Relaxed point defects in Au2SbGa2 (P63/mmc)

Each is one defect in a periodic cell, named by the atoms that it adds and removes. Nearby atoms may have rearranged, and its site needn't be the most stable one. Unless it was free, the lattice is the bulk crystal's, which may come from another functional.

One Ga vacancy (Au28Ga27Sb14), relaxed in r2SCAN:
69
Lattice="-10.8037 3.7425 0 2.1607 -11.2275 0 0 0 12.9638" pbc="T T T"
Ga -0.001 -9.984 0.854
Ga -6.479 -6.236 0.854
Ga -2.127 -6.234 0.85
Ga -8.646 -2.492 0.854
Ga -4.336 -2.526 0.85
Ga -0.02 -2.467 0.85
Ga -6.482 1.248 0.921
Au -8.643 -4.99 1.68
Au -4.303 -5.025 1.726
Au 0.021 -4.957 1.726
Au -2.2 -1.246 1.726
Au -2.161 -8.723 1.752
Au -6.473 -1.252 1.752
Au -8.651 2.489 1.752
Sb 0.009 -7.474 3.208
Sb -6.477 -3.755 3.208
Sb -2.161 -3.743 3.202
Sb -0.014 0.002 3.208
Sb -4.336 -7.48 3.292
Sb -8.64 -0.015 3.292
Sb -4.31 0.01 3.292
Au -8.643 -4.99 4.7
Au -4.341 -4.989 4.748
Au 0.009 -5.007 4.748
Au -2.15 -1.231 4.748
Au -2.113 -8.747 4.761
Au -6.519 -1.282 4.761
Au -8.655 2.544 4.761
Ga -2.161 -6.246 5.608
Ga -4.328 -2.491 5.608
Ga 0.007 -2.491 5.608
Ga -6.482 1.248 5.612
Ga 0.123 -9.916 5.702
Ga -6.599 -6.163 5.702
Ga -8.649 -2.634 5.702
Ga -4.331 -4.987 7.34
Ga 0.002 -5 7.34
Ga -2.153 -1.241 7.34
Ga -2.159 -8.739 7.356
Ga -6.489 -1.246 7.356
Ga -8.638 2.5 7.356
Au -0.063 -10.017 8.241
Au -6.419 -6.273 8.241
Au -2.183 -6.237 8.211
Au -4.31 -2.476 8.211
Au 0.011 -2.515 8.211
Au -8.644 -2.422 8.241
Au -6.482 1.248 8.231
Sb 0.049 -7.512 9.582
Sb -8.644 -7.429 9.582
Sb -6.53 -3.772 9.582
Sb -2.161 -3.743 9.708
Sb -4.268 -7.51 9.82
Sb -4.37 -0.034 9.82
Sb -8.649 0.059 9.82
Au -0.007 -9.983 11.218
Au -2.064 -6.255 11.204
Au -6.476 -6.242 11.218
Au -4.385 -2.57 11.204
Au -8.642 -2.488 11.218
Au -0.033 -2.403 11.204
Au -6.482 1.248 11.292
Ga -8.643 -4.99 12.037
Ga -2.145 -8.731 12.116
Ga -4.285 -5.036 12.08
Ga 0.021 -4.935 12.08
Ga -6.489 -1.262 12.116
Ga -2.219 -1.257 12.08
Ga -8.652 2.508 12.116
